Relaxed structures from a DFT study of interstitial H in amorphous InGaZnO4 (cooled at 270 K/ps)

They can include metastable forms and reference structures, such as a clean host or a free molecule. Learned potentials proposed many of the starting structures, and made any amorphous part.

A periodic cell (Ga24HIn24O96Zn24, charge +1), relaxed in r2SCAN:
169
Lattice="12.9055 0 0 0 12.9055 0 0 0 12.9055" pbc="T T T"
Zn 11.732 2.01 0.129
O 6.128 9.555 0.079
Zn 10.994 11.207 0.125
Ga 3.938 2.754 0.346
In 10.241 7.734 0.302
O 0.487 0.992 0.422
O 2.974 9.859 0.568
Zn 1.44 11.258 0.737
O 10.704 5.725 0.836
In 3.756 6.236 0.773
In 0.467 6.977 0.77
O 12.615 10.521 0.842
O 5.567 12.397 0.879
O 7.892 3.985 1.04
O 0.962 4.929 0.999
O 9.178 11.369 1.096
O 8.55 8.562 1.397
In 9.48 0.588 1.563
O 5.387 2.667 1.568
Zn 9.647 4.346 1.634
O 10.499 2.585 1.676
O 2.863 2.303 1.929
O 11.729 7.923 1.91
O 4.558 7.796 2.036
In 6.505 8.619 1.957
Ga 1.287 1.22 2.076
Ga 3.098 8.981 2.194
O 1.867 12.399 2.244
Ga 6.725 3.657 2.335
O 1.78 7.686 2.276
Zn 12.301 9.712 2.529
O 3.599 5.209 2.588
Zn 8.986 10.218 2.628
Zn 6.435 12.084 2.613
In 1.78 4.182 2.811
O 8.043 0.269 3.031
O 0.413 2.569 2.963
Zn 10.871 6.655 3.042
O 11.063 0.397 3.084
O 9.352 5.541 3.225
O 7.077 10.284 3.183
In 4.554 1.822 3.266
O 6.377 5.133 3.387
O 3.589 10.035 3.576
In 11.349 2.41 3.723
O 10.662 10.334 3.7
O 4.865 12.743 3.782
O 6.751 2.532 3.896
In 4.632 6.497 3.872
O 6.496 7.609 3.882
O 0.581 9.394 4.022
In 2.836 11.91 3.979
Ga 7.872 6.215 4.086
H 10.402 4.714 4.159
In 1.167 7.406 4.267
O 11.328 4.463 4.448
Ga 11.022 12.065 4.39
Ga 8.094 1.34 4.536
O 1.466 5.357 4.57
O 2.179 0.802 4.78
O 11.883 7.173 4.763
O 4.181 3.016 4.884
O 9.48 2.479 4.988
O 8.838 7.677 4.965
O 12.79 11.991 5.04
O 3.194 7.753 5.056
In 7.008 9.229 5.187
In 10.428 8.923 5.345
In 6.018 3.947 5.372
Zn 5.588 12.213 5.544
Ga 3.626 9.497 5.566
Ga 0.484 10.321 5.583
O 12.632 2.104 5.732
O 7.708 5.255 5.727
O 4.742 5.589 5.822
Ga 11.672 5.684 5.844
O 5.276 10.335 5.76
O 10.126 12.798 5.797
O 7.267 0.295 5.879
O 8.722 10.138 5.89
O 2.262 10.747 5.877
Ga 0.699 0.469 5.953
Zn 2.766 5.159 6.023
Zn 3.216 1.901 6.092
O 12.017 9.557 6.53
Zn 10.933 1.362 6.745
In 8.942 3.91 6.821
Zn 8.301 6.842 6.819
Ga 0.472 3.3 6.936
O 10.18 5.845 6.89
O 6.571 7.981 6.916
O 4.783 0.53 6.979
O 6.946 2.904 6.996
O 2.336 3.453 7.021
O 0.02 5.06 7.041
In 8.764 11.822 7.024
O 2.009 0.596 7.344
In 4.829 6.983 7.469
Ga 6.524 1.16 7.581
O 12.458 0.336 7.714
O 3.661 8.842 7.681
O 10.361 2.83 7.767
O 2.979 6.127 7.827
Ga 3.562 0.038 8.247
Zn 11.382 9.714 8.341
O 7.512 12.717 8.425
O 8.721 7.828 8.462
Zn 2.146 7.871 8.485
O 10.035 11.107 8.48
O 8.08 4.906 8.639
Zn 10.447 6.664 8.639
O 0.387 7.308 8.628
O 0.191 2.836 8.732
Ga 0.999 1.205 8.808
Zn 2.918 4.408 8.781
Ga 7.072 8.54 8.778
O 6.232 10.282 8.82
Ga 0.226 5.537 8.914
Zn 6.57 3.699 9.024
O 3.303 11.328 9.014
Ga 4.432 9.845 9.053
O 6.044 1.818 9.285
In 11.43 12.365 9.347
O 5.611 7.536 9.432
O 3.083 1.301 9.503
O 11.061 8.258 9.501
O 11.44 5.181 9.589
In 11.098 2.995 9.728
O 4.55 4.011 9.688
O 12.533 10.667 9.707
Ga 6.943 11.712 9.853
O 1.537 4.927 10.041
O 10.444 1.067 10.058
Ga 4.506 2.187 10.234
In 1.553 11.095 10.213
O 0.648 0.264 10.347
O 1.72 9.007 10.266
Ga 8.454 5.182 10.431
Zn 12.782 8.214 10.39
Zn 9.426 8.45 10.442
O 7.506 8.864 10.78
O 4.387 9.467 10.929
O 6.913 4.346 11.043
O 9.565 3.785 11.125
O 8.303 11.664 11.064
O 5.619 12.248 11.06
Zn 5.14 5.103 11.258
O 9.363 6.559 11.258
Ga 5.832 8.239 11.338
Zn 9.277 0.4 11.394
O 12.297 3.417 11.73
In 11.129 5.24 11.754
Zn 2.788 8.587 11.791
Ga 1.595 0.778 11.875
O 5.067 1.933 11.972
O 2.484 2.35 11.96
In 1.464 4.202 11.977
O 12.187 7.159 11.968
O 2.428 11.984 12.002
O 10.119 9.499 12.096
Zn 7.915 3.139 12.229
O 5.277 6.768 12.24
Ga 6.221 0.55 12.409
O 2.227 6.967 12.498
In 8.148 10.179 12.527
In 4.527 11.039 12.507
O 7.921 1.228 12.61
O 3.718 4.467 12.564
O 10.711 0.279 12.766

A periodic cell (Ga24HIn24O96Zn24, charge +1), relaxed in HSE06:
169
Lattice="12.9055 0 0 0 12.9055 0 0 0 12.9055" pbc="T T T"
Zn 11.729 1.997 0.121
O 6.145 9.558 0.077
Zn 10.995 11.195 0.148
In 10.235 7.712 0.308
O 0.498 0.996 0.408
Ga 3.947 2.765 0.353
O 2.99 9.884 0.574
Zn 1.442 11.285 0.743
O 10.674 5.716 0.813
In 3.775 6.246 0.76
In 0.484 6.975 0.764
O 12.623 10.529 0.862
O 5.564 12.388 0.871
O 0.977 4.935 0.986
O 7.887 3.971 1.05
O 9.169 11.357 1.091
O 8.549 8.543 1.402
In 9.491 0.575 1.582
O 5.382 2.675 1.589
Zn 9.639 4.343 1.639
O 10.497 2.578 1.686
O 2.872 2.323 1.944
O 11.732 7.895 1.894
In 6.513 8.62 1.948
O 4.567 7.81 2.036
Ga 1.295 1.249 2.054
Ga 3.102 8.982 2.183
Ga 6.725 3.66 2.346
O 1.765 7.713 2.276
O 1.862 12.431 2.252
Zn 12.305 9.681 2.53
O 3.599 5.243 2.576
Zn 8.978 10.203 2.618
Zn 6.43 12.085 2.609
In 1.791 4.201 2.795
O 0.423 2.591 2.95
O 8.037 0.286 3.022
O 11.06 0.4 3.1
Zn 10.882 6.648 3.058
O 9.354 5.541 3.229
O 7.067 10.276 3.175
In 4.559 1.833 3.275
O 6.38 5.136 3.395
O 3.551 10.06 3.56
In 11.363 2.415 3.699
O 10.655 10.331 3.702
O 4.85 12.76 3.785
O 6.77 2.549 3.905
In 4.645 6.502 3.864
O 6.509 7.609 3.872
O 0.566 9.372 4.039
In 2.82 11.933 3.976
Ga 7.88 6.214 4.09
H 10.397 4.707 4.159
In 1.177 7.401 4.259
Ga 11.023 12.06 4.393
Ga 8.097 1.342 4.536
O 11.317 4.456 4.451
O 1.494 5.366 4.552
O 2.172 0.792 4.819
O 11.891 7.159 4.763
O 4.206 3.006 4.896
O 9.51 2.443 5.004
O 8.853 7.673 4.968
O 3.205 7.764 5.033
O 12.782 11.987 5.057
In 6.991 9.224 5.18
In 10.414 8.938 5.341
In 6.025 3.958 5.374
Ga 3.615 9.513 5.508
Ga 0.472 10.315 5.582
Zn 5.569 12.225 5.554
O 12.632 2.114 5.719
O 7.717 5.252 5.729
O 5.266 10.332 5.733
O 4.754 5.606 5.81
Ga 11.661 5.681 5.844
O 10.115 12.769 5.796
O 7.258 0.305 5.875
O 8.696 10.131 5.876
O 2.25 10.739 5.863
Ga 0.682 0.47 5.971
Zn 2.783 5.156 6.023
Zn 3.218 1.899 6.1
O 11.998 9.549 6.518
Zn 10.885 1.411 6.662
Zn 8.311 6.858 6.812
Ga 0.478 3.303 6.918
In 8.922 3.929 6.856
O 10.182 5.836 6.901
O 6.569 7.984 6.912
O 4.774 0.533 7
O 6.933 2.913 6.998
O 2.334 3.454 7.016
O 0.014 5.056 7.032
In 8.745 11.81 7.005
O 1.989 0.6 7.375
In 4.827 7.006 7.462
Ga 6.523 1.163 7.582
O 12.431 0.38 7.689
O 3.657 8.836 7.715
O 10.291 2.797 7.791
O 3.004 6.119 7.826
Ga 3.547 0.057 8.27
Zn 11.385 9.723 8.341
O 7.49 12.69 8.402
O 8.724 7.838 8.46
Zn 2.154 7.854 8.51
O 10.018 11.111 8.451
O 0.165 2.855 8.712
O 8.082 4.909 8.652
Zn 10.451 6.661 8.652
O 0.409 7.26 8.665
Ga 0.952 1.218 8.799
Zn 2.936 4.407 8.789
Ga 7.071 8.53 8.78
O 6.227 10.267 8.835
Ga 0.227 5.49 8.919
Zn 6.571 3.704 9.029
O 3.297 11.339 9.023
Ga 4.423 9.86 9.059
O 6.079 1.816 9.293
In 11.396 12.385 9.278
O 5.627 7.512 9.428
O 3.112 1.324 9.519
O 11.074 8.263 9.496
O 11.439 5.162 9.59
O 12.54 10.736 9.633
In 11.073 2.99 9.718
O 4.571 4.005 9.69
Ga 6.948 11.702 9.85
O 1.541 4.889 10.048
O 10.484 1.061 10.103
Ga 4.544 2.185 10.236
In 1.537 11.113 10.198
O 0.669 0.286 10.337
O 1.688 9.035 10.29
Ga 8.459 5.171 10.44
Zn 12.785 8.167 10.397
Zn 9.434 8.441 10.44
O 7.507 8.853 10.78
O 4.392 9.461 10.93
O 9.57 3.779 11.124
O 6.924 4.345 11.052
O 8.309 11.645 11.055
O 5.631 12.236 11.064
O 9.378 6.549 11.239
Zn 5.154 5.098 11.268
Ga 5.834 8.232 11.322
Zn 9.283 0.38 11.411
O 12.296 3.422 11.737
In 11.13 5.229 11.752
Zn 2.772 8.629 11.803
Ga 1.61 0.78 11.862
O 5.069 1.931 11.982
O 2.486 2.352 11.997
In 1.456 4.177 11.98
O 12.199 7.124 11.977
O 2.414 11.979 11.991
O 10.113 9.469 12.113
Zn 7.915 3.131 12.238
O 5.294 6.771 12.244
Ga 6.219 0.543 12.409
O 2.249 7.003 12.523
In 8.155 10.168 12.516
In 4.544 11.03 12.504
O 7.914 1.219 12.597
O 3.727 4.472 12.571
O 10.701 0.271 12.797

A periodic cell (Ga24HIn24O96Zn24, charge -1), relaxed in r2SCAN:
169
Lattice="12.9055 0 0 0 12.9055 0 0 0 12.9055" pbc="T T T"
O 6.09 9.534 0.08
O 0.56 0.844 0.21
Ga 3.936 2.789 0.314
O 10.269 2.087 0.479
O 10.52 5.604 0.633
O 3.024 9.899 0.576
Zn 1.481 11.297 0.738
In 3.816 6.231 0.765
In 0.433 7.05 0.761
O 12.902 10.1 0.811
O 5.469 12.486 0.855
O 0.968 4.984 0.995
H 10.638 2.702 1.143
O 8.074 3.889 1.145
In 9.881 7.501 1.05
O 8.349 11.505 1.243
In 9.583 0.322 1.491
O 5.38 2.758 1.55
O 8.334 8.728 1.637
O 2.838 2.296 1.847
Ga 1.192 1.288 1.914
Zn 9.723 4.421 1.952
O 11.716 7.68 2.149
O 4.481 7.822 2.075
In 6.302 8.847 2.106
Ga 3.002 8.982 2.179
Ga 6.753 3.703 2.31
O 1.725 12.454 2.271
O 1.649 7.767 2.37
Zn 6.617 12.209 2.44
Zn 12.314 9.582 2.535
O 3.601 5.225 2.58
In 1.752 4.232 2.817
O 9.246 6.173 2.832
Zn 8.83 10.378 2.767
O 0.402 2.592 2.945
O 11.108 0.628 2.976
O 8.176 0.38 3.074
In 4.515 1.885 3.226
O 6.397 5.229 3.312
O 6.923 10.42 3.387
Zn 11.118 6.297 3.467
In 11.168 2.857 3.567
O 3.552 10.043 3.56
O 10.646 10.495 3.571
O 4.903 12.804 3.692
O 6.772 2.593 3.872
In 4.578 6.533 3.892
In 2.902 11.953 3.874
Ga 7.857 6.389 4.018
O 6.404 7.704 3.972
O 0.431 9.443 4.165
Ga 11.075 12.255 4.255
In 1.121 7.465 4.388
Ga 8.138 1.446 4.548
O 11.564 4.736 4.529
O 1.59 5.426 4.585
O 2.439 0.91 4.721
O 4.215 3.145 4.818
O 8.843 7.778 4.999
O 12.82 12.144 4.988
O 9.465 2.591 5.139
O 11.918 7.316 5.109
O 3.159 7.814 5.104
In 10.468 9.037 5.222
In 6.081 4.048 5.298
In 6.981 9.286 5.303
Zn 5.601 12.245 5.428
Ga 0.885 0.645 5.646
O 7.811 5.31 5.605
Ga 3.579 9.557 5.593
Ga 0.387 10.463 5.677
O 10.111 12.893 5.664
O 12.698 2.123 5.848
O 4.799 5.657 5.845
O 8.738 10.247 5.83
O 5.215 10.405 5.836
O 7.235 0.364 5.852
O 2.213 10.815 5.861
Zn 3.436 1.989 6.122
Zn 2.833 5.196 6.052
Ga 11.686 5.718 6.063
O 11.813 9.853 6.615
Zn 10.963 1.363 6.735
In 8.943 3.909 6.829
Zn 8.402 6.877 6.766
O 6.864 2.935 6.943
In 8.777 11.951 6.927
O 4.695 0.568 6.955
Ga 0.609 3.327 6.988
O 6.632 7.982 6.973
O 2.465 3.451 7.051
O 0.157 5.08 7.122
O 10.165 5.789 7.075
O 1.829 0.533 7.309
Ga 6.481 1.17 7.541
In 4.904 6.997 7.539
O 3.711 8.847 7.711
O 12.105 0.146 7.92
O 10.161 2.635 7.903
O 3.038 6.151 7.859
Ga 3.428 0.051 8.213
O 8.912 8.13 8.234
Zn 10.592 9.461 8.174
O 7.479 12.713 8.371
O 7.93 4.939 8.532
Zn 2.165 7.896 8.45
O 9.835 11.158 8.532
O 0.384 7.394 8.585
Ga 0.648 1.002 8.663
O 0.2 2.751 8.708
Zn 2.962 4.428 8.82
Ga 7.206 8.538 8.824
Zn 6.471 3.712 8.9
Zn 10.33 6.636 8.881
O 6.276 10.235 8.853
Ga 0.28 5.63 8.957
Ga 4.447 9.917 9.044
O 3.232 11.322 8.99
O 6.083 1.819 9.249
O 11.52 5.137 9.524
O 5.793 7.442 9.466
O 3.147 1.24 9.56
O 11.037 8.349 9.624
In 11.293 12.115 9.585
In 11.153 2.953 9.7
O 4.6 4.008 9.683
Ga 7.033 11.676 9.819
O 1.594 4.977 10.042
Ga 4.559 2.167 10.201
O 1.738 9.031 10.224
O 0.76 0.173 10.279
Ga 8.389 4.983 10.321
In 1.516 11.069 10.329
Zn 12.789 8.258 10.387
O 10.806 1.007 10.538
O 12.359 10.682 10.665
O 9.414 6.402 10.791
Zn 9.556 8.339 10.828
O 7.6 8.773 10.834
O 4.424 9.432 10.89
O 9.595 3.707 10.98
O 8.433 11.454 10.969
O 5.72 12.195 11.037
O 6.962 4.191 11.129
Zn 5.253 5.031 11.317
Ga 5.874 8.199 11.332
Zn 9.306 0.173 11.507
O 12.343 3.378 11.605
Ga 1.809 0.797 11.697
In 11.142 5.23 11.655
O 12.425 6.951 11.819
Zn 2.812 8.632 11.779
O 2.489 2.432 11.927
O 5.025 1.902 11.955
In 1.384 4.228 11.968
O 2.549 11.991 11.996
Zn 11.778 1.401 12.32
Zn 8.253 3.05 12.33
O 5.357 6.733 12.261
Ga 6.208 0.558 12.369
O 7.92 1.13 12.474
O 3.743 4.498 12.534
O 10.073 9.16 12.53
Zn 11.485 10.63 12.51
In 4.572 11.039 12.489
O 2.288 7.091 12.618
In 8.148 10.143 12.603
O 10.712 12.39 12.773

A periodic cell (Ga24HIn24O96Zn24, charge -1), relaxed in HSE06:
169
Lattice="12.9055 0 0 0 12.9055 0 0 0 12.9055" pbc="T T T"
O 6.107 9.542 0.083
O 0.568 0.864 0.207
Ga 3.942 2.801 0.324
O 10.254 2.059 0.488
O 10.463 5.627 0.59
O 3.034 9.921 0.584
Zn 1.481 11.323 0.743
In 3.838 6.237 0.757
In 0.453 7.025 0.759
O 12.894 10.14 0.819
O 5.481 12.471 0.846
O 0.986 4.976 0.981
O 8.048 3.902 1.131
In 9.888 7.512 1.052
H 10.606 2.674 1.151
O 8.37 11.499 1.242
In 9.608 0.303 1.514
O 5.378 2.763 1.565
O 8.342 8.719 1.635
Ga 1.198 1.316 1.906
O 2.85 2.311 1.865
Zn 9.704 4.433 1.923
O 11.727 7.66 2.126
O 4.49 7.836 2.077
In 6.319 8.837 2.091
Ga 3.004 8.98 2.167
Ga 6.754 3.707 2.314
O 1.726 12.487 2.27
O 1.634 7.791 2.367
Zn 6.633 12.2 2.428
Zn 12.333 9.558 2.528
O 3.595 5.258 2.575
In 1.761 4.245 2.808
O 9.249 6.182 2.833
Zn 8.828 10.365 2.765
O 0.412 2.619 2.933
O 11.105 0.612 2.996
O 8.175 0.388 3.068
In 4.528 1.896 3.233
O 6.399 5.229 3.319
O 6.915 10.405 3.37
In 11.159 2.886 3.523
Zn 11.111 6.295 3.475
O 3.501 10.066 3.549
O 10.639 10.485 3.59
O 4.882 12.82 3.699
O 6.782 2.607 3.874
In 4.592 6.537 3.887
In 2.893 11.98 3.859
Ga 7.864 6.387 4.021
O 6.417 7.702 3.959
O 0.42 9.422 4.174
Ga 11.069 12.247 4.274
In 1.13 7.461 4.377
Ga 8.136 1.449 4.547
O 11.57 4.731 4.533
O 1.605 5.436 4.57
O 2.42 0.89 4.756
O 4.236 3.128 4.83
O 8.852 7.775 5.002
O 12.807 12.131 5.014
O 11.925 7.308 5.102
O 3.165 7.823 5.082
O 9.463 2.579 5.156
In 10.459 9.034 5.223
In 6.087 4.053 5.3
In 6.97 9.28 5.293
Zn 5.586 12.251 5.435
Ga 3.562 9.575 5.532
O 7.815 5.305 5.603
Ga 0.877 0.617 5.689
Ga 0.374 10.445 5.675
O 10.105 12.877 5.682
O 7.227 0.365 5.848
O 4.804 5.668 5.83
O 8.714 10.239 5.827
O 5.204 10.395 5.8
O 12.714 2.107 5.874
O 2.193 10.8 5.862
Zn 3.43 1.979 6.125
Zn 2.84 5.189 6.051
Ga 11.694 5.713 6.059
O 11.802 9.825 6.608
Zn 10.952 1.382 6.719
In 8.945 3.906 6.824
Zn 8.408 6.877 6.767
O 6.854 2.935 6.938
In 8.761 11.937 6.918
O 4.689 0.564 6.978
Ga 0.612 3.32 6.997
O 6.629 7.985 6.963
O 2.463 3.449 7.052
O 0.157 5.071 7.122
O 10.174 5.787 7.069
O 1.829 0.531 7.343
Ga 6.479 1.168 7.537
In 4.899 7.02 7.524
O 3.71 8.841 7.743
O 12.101 0.154 7.923
O 10.157 2.644 7.908
O 3.06 6.145 7.856
Ga 3.426 0.055 8.243
O 8.904 8.136 8.236
Zn 10.58 9.467 8.183
O 7.46 12.689 8.352
O 7.946 4.923 8.521
Zn 2.176 7.884 8.472
O 9.833 11.171 8.519
O 0.407 7.362 8.613
Ga 0.632 1.008 8.673
O 0.188 2.753 8.714
Zn 2.979 4.431 8.825
Ga 7.199 8.538 8.818
Zn 6.482 3.707 8.894
Zn 10.344 6.633 8.874
O 6.265 10.228 8.865
Ga 0.286 5.599 8.962
O 3.225 11.322 9.008
Ga 4.437 9.918 9.06
O 6.106 1.813 9.25
O 11.526 5.126 9.527
O 5.795 7.44 9.454
O 3.175 1.243 9.589
O 11.044 8.35 9.623
In 11.276 12.13 9.567
In 11.14 2.95 9.701
O 4.615 3.999 9.681
Ga 7.027 11.672 9.817
O 1.598 4.951 10.048
Ga 4.591 2.169 10.205
O 0.784 0.189 10.28
Ga 8.404 4.975 10.304
O 1.719 9.053 10.25
In 1.502 11.082 10.335
Zn 12.793 8.223 10.387
O 10.806 1.005 10.534
O 12.347 10.73 10.649
O 9.422 6.395 10.758
Zn 9.551 8.33 10.821
O 7.598 8.773 10.831
O 4.429 9.427 10.901
O 9.599 3.706 10.979
O 8.421 11.456 10.97
O 5.715 12.187 11.037
O 6.972 4.2 11.107
Zn 5.267 5.032 11.32
Ga 5.879 8.197 11.319
Zn 9.3 0.175 11.523
O 12.33 3.387 11.607
In 11.137 5.231 11.647
Ga 1.825 0.802 11.698
O 12.45 6.918 11.827
Zn 2.801 8.66 11.795
O 5.019 1.9 11.966
O 2.485 2.439 11.961
In 1.363 4.202 11.962
O 2.545 11.992 11.995
Zn 11.77 1.393 12.324
Zn 8.232 3.054 12.322
O 5.37 6.742 12.261
Ga 6.2 0.552 12.362
O 7.899 1.139 12.44
O 3.771 4.504 12.544
O 10.061 9.156 12.525
Zn 11.485 10.636 12.497
In 4.583 11.032 12.49
In 8.152 10.148 12.598
O 2.311 7.12 12.655
O 10.703 12.392 12.779

A periodic cell (Ga24HIn24O96Zn24, charge -1), relaxed in r2SCAN:
169
Lattice="12.9055 0 0 0 12.9055 0 0 0 12.9055" pbc="T T T"
Zn 11.735 2.063 0.148
O 6.081 9.563 0.06
Zn 10.942 11.293 0.315
O 0.483 0.999 0.402
Ga 3.974 2.76 0.367
In 10.21 7.689 0.459
O 2.952 9.849 0.575
Zn 1.421 11.247 0.75
O 10.784 5.689 0.768
In 3.771 6.215 0.767
In 0.452 6.945 0.784
O 7.745 4.262 0.858
O 12.584 10.547 0.903
O 5.547 12.406 0.878
O 0.996 4.907 0.998
O 8.395 8.449 1.148
O 9.121 11.435 1.17
Zn 9.533 4.423 1.527
In 9.351 0.791 1.629
O 5.439 2.602 1.574
O 10.592 2.774 1.614
O 2.889 2.299 1.918
In 6.511 8.553 1.929
Ga 1.297 1.24 2.047
O 4.545 7.777 2.041
O 11.744 7.804 2.011
H 8.206 2.2 2.158
Ga 3.087 8.957 2.199
O 1.865 12.416 2.235
Ga 6.92 3.47 2.292
O 1.77 7.667 2.296
Zn 12.237 9.644 2.543
O 3.62 5.167 2.563
Zn 6.295 12.041 2.64
In 1.777 4.185 2.836
O 9.229 5.774 2.928
O 0.451 2.559 2.981
Zn 8.813 10.87 3.009
O 10.975 0.58 3.134
Zn 11.055 6.274 3.124
O 6.957 10.228 3.169
In 4.562 1.847 3.289
O 8.098 12.816 3.281
O 6.424 4.952 3.393
O 3.566 10.05 3.56
In 11.321 2.647 3.661
O 10.667 10.456 3.689
O 4.817 12.745 3.82
In 4.645 6.42 3.861
O 6.482 7.524 3.858
O 6.691 2.35 3.989
Ga 7.881 6.165 4.034
O 0.586 9.423 4.008
In 2.792 11.919 3.987
O 11.567 4.65 4.227
In 1.155 7.419 4.297
Ga 11.058 12.183 4.38
Ga 8.115 1.255 4.596
O 1.57 5.387 4.573
O 2.202 0.826 4.802
O 4.143 3.062 4.888
O 11.919 7.242 4.864
O 9.462 2.483 5.038
O 8.8 7.674 5.005
O 3.214 7.754 5.045
O 12.827 12.054 4.995
In 10.417 8.922 5.235
In 6.989 9.161 5.168
In 6.049 3.911 5.342
Ga 3.621 9.499 5.527
Ga 0.455 10.358 5.561
Zn 5.579 12.201 5.566
O 12.635 2.155 5.747
O 7.731 5.235 5.696
O 8.688 10.226 5.693
O 4.786 5.58 5.835
Ga 11.661 5.635 5.778
O 5.271 10.318 5.757
O 10.124 12.799 5.826
Ga 0.702 0.526 5.942
O 2.247 10.741 5.872
O 7.26 0.256 5.968
Zn 2.823 5.132 6.027
Zn 3.249 1.904 6.114
O 11.94 9.664 6.474
Zn 10.912 1.414 6.69
In 8.951 3.903 6.805
Zn 8.302 6.81 6.801
O 10.198 5.785 6.874
O 6.573 7.982 6.923
O 4.777 0.53 6.996
O 6.932 2.892 7.022
Ga 0.495 3.324 6.951
O 2.358 3.448 7.049
O 0.031 5.075 7.029
In 8.739 11.783 7.011
O 1.997 0.587 7.357
In 4.845 6.986 7.477
Ga 6.538 1.135 7.626
O 12.436 0.35 7.689
O 3.672 8.842 7.7
O 10.3 2.78 7.821
O 2.991 6.136 7.824
Ga 3.555 0.046 8.265
Zn 11.365 9.654 8.299
O 8.757 7.847 8.401
Zn 2.157 7.885 8.48
O 9.984 11.038 8.47
O 7.547 12.703 8.486
O 8.067 4.94 8.579
Zn 10.405 6.661 8.629
O 0.393 7.348 8.603
O 0.195 2.832 8.737
Ga 0.957 1.183 8.8
Zn 2.902 4.427 8.791
Ga 7.112 8.512 8.805
O 6.26 10.266 8.829
Ga 0.214 5.574 8.882
Zn 6.55 3.705 8.975
O 3.313 11.326 9.017
Ga 4.455 9.851 9.052
O 6.026 1.815 9.297
In 11.389 12.326 9.271
O 5.644 7.508 9.44
O 3.075 1.296 9.523
O 11.439 5.181 9.544
O 11.058 8.25 9.515
O 12.563 10.67 9.573
In 11.107 2.966 9.741
O 4.531 4.018 9.68
Ga 6.993 11.664 9.899
O 1.518 4.967 10.032
O 10.513 1.013 10.129
Ga 4.491 2.205 10.236
In 1.548 11.094 10.202
O 0.654 0.244 10.344
O 1.711 9.015 10.29
Ga 8.458 5.167 10.372
Zn 12.786 8.21 10.393
Zn 9.481 8.458 10.549
O 7.535 8.852 10.77
O 6.902 4.339 10.944
O 4.382 9.453 10.914
O 9.564 3.773 11.077
O 8.335 11.606 11.13
O 5.629 12.216 11.059
Zn 5.166 5.12 11.245
O 9.373 6.531 11.187
Zn 9.304 0.358 11.444
Ga 5.857 8.263 11.361
O 12.31 3.424 11.687
In 11.138 5.269 11.69
Zn 2.794 8.567 11.794
Ga 1.602 0.784 11.862
O 12.244 7.143 11.944
O 5.042 1.917 11.967
O 2.483 2.36 11.962
In 1.464 4.207 11.964
O 2.417 11.977 12.008
Zn 7.893 3.173 12.207
O 5.266 6.782 12.227
O 10.175 9.458 12.201
Ga 6.205 0.543 12.388
O 7.881 1.259 12.492
O 3.751 4.456 12.548
O 2.233 6.957 12.518
In 4.516 11.025 12.506
In 8.186 10.132 12.635
O 10.648 0.356 12.899
